Relaxed point defects in HoY3Fe4Ge8O28 (P1)

Each is one defect in a periodic cell, named by the atoms that it adds and removes. Nearby atoms may have rearranged, and its site needn't be the most stable one. Unless it was free, the lattice is the bulk crystal's, which may come from another functional.

One interstitial Al atom (AlFe8Ge16Ho2O56Y6, net moment 1 μB), relaxed in r2SCAN+U with the lattice free:
89
Lattice="-4.9512 0.0847 9.6119 -6.6633 8.5617 0.1191 -20.0672 8.5004 0.1657" pbc="T T T"
Ho -13.46 8.442 0.162
Ho -20.114 8.529 0.273
Fe -23.419 12.796 0.275
O -4.478 3.046 1.104
O -8.354 4.488 1.111
O -8.416 7.484 1.151
O -15.245 7.683 1.223
O -11.309 8.776 1.218
O -17.983 11.736 1.221
O -21.7 13.112 1.196
O -10.539 5.95 1.312
O -18.16 8.924 1.352
O -13.803 10.257 1.387
O -20.631 10.366 1.409
O -23.754 14.456 1.61
O -13.21 6.36 1.677
Ge -15.08 6.095 1.929
O -6.324 6.065 1.882
Ge -8.113 5.972 1.993
Ge -4.371 1.619 2.122
Ge -17.782 10.347 2.275
Ge -11.748 6.027 2.576
O -2.834 1.354 2.996
Ge -21.148 10.22 3.039
Ge -14.427 10.29 2.999
Ge -24.883 14.527 2.966
O -16.222 10.428 3.114
O -5.394 1.755 3.528
O -8.721 5.922 3.611
O -15.383 5.968 3.64
O -7.445 3.25 3.701
O -11.906 4.623 3.659
O -18.814 10.388 3.721
O -20.746 8.684 3.782
O -11.325 7.148 3.904
O -17.995 7.373 3.888
O -14.225 8.811 3.864
O -20.997 11.641 4.035
O -24.665 13.117 3.981
Y -9.144 7.848 4.692
Fe -5.784 3.341 4.795
Y -15.844 7.774 4.88
Fe -19.146 8.596 4.907
Al -19.346 11.819 4.86
Y -8.965 4.115 4.973
Fe -12.553 8.688 5.024
Y -22.562 12.796 5.093
Fe -11.556 5.7 5.364
O -17.691 11.97 5.805
O -13.68 4.626 5.874
O -6.979 4.652 5.887
O -10.711 8.831 5.946
O -17.463 8.937 5.915
O -27.062 15.988 6.049
O -6.335 1.827 6.129
O -9.619 6.042 6.08
O -13.927 7.448 6.081
O -24.249 11.744 6.067
O -16.377 6.024 6.189
O -19.578 10.408 6.179
O -15.607 10.79 6.726
O -22.159 10.482 6.805
Ge -17.423 10.473 6.765
Ge -23.934 10.239 6.91
Ge -13.607 6.018 7.013
Ge -26.908 14.575 7.075
O -11.852 5.943 7.382
Ge -7.413 1.89 7.507
Ge -20.609 10.394 7.644
Ge -16.998 6.062 7.793
Ge -9.965 6.138 7.825
O -25.445 14.499 8.073
O -17.883 10.379 8.43
O -28.104 14.609 8.384
O -14.476 6.044 8.523
O -20.331 8.949 8.546
O -24.592 10.288 8.512
O -7.128 3.281 8.557
O -16.719 7.555 8.633
O -9.99 4.627 8.708
O -13.934 9.047 8.68
O -20.423 11.798 8.696
O -23.304 13.114 8.699
O -30.192 16.136 8.841
Y -11.654 3.543 9.638
Fe -14.999 4.395 9.685
Fe -15.038 7.755 9.689
Fe -21.788 7.946 9.69
Y -25.061 12.158 9.67
